Relaxed surfaces of Ni3Ge2 (R-3m)

Miller indices refer to the conventional cell with roughly a = 5.0 Å, c = 18.6 Å. A slab's termination, or an adsorbate's site, needn't be the most stable one. Unless it was free, the lattice is the bulk crystal's, which may come from another functional.

A (01-12) slab (12 Ge and 18 Ni atoms), relaxed in r2SCAN:
30
Lattice="4.9365 0 0 0 6.7673 0 0 0 24.0288" pbc="T T F"
Ni 2.468 1.859 7.065
Ge 0 2.151 7.051
Ni 1.301 4.139 7.446
Ni 3.635 4.139 7.446
Ge 2.468 6.235 7.392
Ge 0 5.588 8.678
Ni 1.219 0.875 8.945
Ni 3.717 0.875 8.945
Ge 2.468 2.974 9.202
Ni 0 3.197 9.329
Ni 0 6.733 10.822
Ge 2.468 0.216 10.988
Ni 1.218 2.33 11.238
Ni 3.718 2.33 11.238
Ge 0 4.425 11.34
Ge 2.468 3.709 12.689
Ni 1.25 5.803 12.791
Ni 3.686 5.803 12.791
Ge 0 1.15 13.041
Ni 2.468 1.4 13.206
Ni 2.468 4.937 14.7
Ge 0 5.159 14.827
Ni 1.249 0.491 15.084
Ni 3.688 0.491 15.084
Ge 2.468 2.545 15.351
Ge 0 1.898 16.637
Ni 1.167 3.995 16.583
Ni 3.77 3.995 16.583
Ge 2.468 5.983 16.978
Ni 0 6.274 16.964

A (0001) slab (12 Ge and 18 Ni atoms), relaxed in r2SCAN:
30
Lattice="4.9365 0 0 -2.4682 4.2751 0 0 0 30.6947" pbc="T T F"
Ge 0 0 6.956
Ni -1.229 2.141 7.355
Ni 1.229 2.141 7.355
Ni 0 4.269 7.355
Ge 2.468 1.425 9.194
Ge 0 2.85 9.239
Ni 2.468 0.019 11.135
Ni 1.25 2.128 11.135
Ni 3.686 2.128 11.135
Ge 0 0 11.43
Ge 0 2.85 13.142
Ni 1.251 0.722 13.423
Ni 3.685 0.722 13.423
Ni 2.468 2.831 13.423
Ge 0 0 15.309
Ge 2.468 1.425 15.386
Ni 1.217 0.703 17.272
Ni 3.719 0.703 17.272
Ni 2.468 2.87 17.272
Ge 0 2.85 17.553
Ge 2.468 1.425 19.265
Ni 0 1.406 19.559
Ni -1.25 3.572 19.559
Ni 1.25 3.572 19.559
Ge 0 0 21.501
Ge 0 2.85 21.455
Ni 0 1.431 23.339
Ni -1.229 3.559 23.339
Ni 1.229 3.559 23.339
Ge 2.468 1.425 23.739

A (10-11) slab (12 Ge and 18 Ni atoms), relaxed in r2SCAN:
30
Lattice="4.9365 0 0 -2.4682 6.3011 0 0 0 25.5614" pbc="T T F"
Ge 0 3.08 7.063
Ni 2.468 3.34 7.147
Ge 2.468 5.669 7.774
Ni 1.23 1.367 8.208
Ni 3.707 1.367 8.208
Ni -1.256 3.918 9.083
Ni 1.256 3.918 9.083
Ge 0 5.915 9.212
Ge 0 2.112 10.184
Ni 2.468 1.851 10.255
Ni 0 4.432 11.144
Ge 2.468 4.143 11.215
Ge 2.468 0.352 12.052
Ni 1.21 2.353 12.359
Ni 3.726 2.353 12.359
Ni -1.21 4.915 13.203
Ni 1.21 4.915 13.203
Ge 0 0.615 13.509
Ge 2.468 3.125 14.347
Ni 0 2.836 14.417
Ni 2.468 5.417 15.306
Ge 0 5.156 15.377
Ge 0 1.353 16.349
Ni -1.256 3.35 16.478
Ni 1.256 3.35 16.478
Ni -1.23 5.901 17.354
Ni 1.23 5.901 17.354
Ge 2.468 1.599 17.787
Ni 2.468 3.928 18.415
Ge 0 4.188 18.499

A (02-21) slab (20 Ge and 30 Ni atoms), relaxed in r2SCAN:
50
Lattice="4.9365 0 0 -2.4682 12.3582 0 0 0 23.879" pbc="T T F"
Ge 0 12.232 7.09
Ge 2.468 3.669 7.43
Ni 0 3.851 7.586
Ni -1.176 10.241 7.584
Ni 1.176 10.241 7.584
Ge 2.468 8.229 7.827
Ni 0 7.984 7.893
Ni 1.244 1.685 7.97
Ni 3.692 1.685 7.97
Ge 2.468 12.039 8.288
Ge 0 5.827 8.853
Ni 1.211 3.791 9.631
Ni 3.725 3.791 9.631
Ge 0 9.673 9.605
Ni 2.468 9.949 9.649
Ni 0 1.438 10.03
Ni -1.253 7.581 9.998
Ni 1.253 7.581 9.998
Ge 2.468 1.717 10.078
Ge 2.468 5.57 10.48
Ge 2.468 11.752 11.191
Ge 0 3.264 11.732
Ni -1.253 9.717 11.715
Ni 1.253 9.717 11.715
Ni 2.468 3.539 11.781
Ni 2.468 7.34 12.098
Ge 0 7.615 12.147
Ni 1.253 1.163 12.164
Ni 3.684 1.163 12.164
Ge 0 11.486 12.688
Ge 2.468 5.31 13.399
Ge 2.468 9.162 13.801
Ni 0 9.441 13.849
Ni 1.253 3.298 13.881
Ni 3.683 3.298 13.881
Ni 2.468 0.93 14.23
Ni -1.211 7.088 14.248
Ni 1.211 7.088 14.248
Ge 0 1.207 14.274
Ge 0 5.052 15.026
Ge 0 11.198 15.591
Ni -1.244 9.194 15.909
Ni 1.244 9.194 15.909
Ni 0 2.896 15.986
Ge 2.468 2.65 16.052
Ni 1.176 0.639 16.295
Ni 3.761 0.639 16.295
Ni 0 7.028 16.293
Ge 2.468 7.211 16.449
Ge 2.468 11.006 16.789
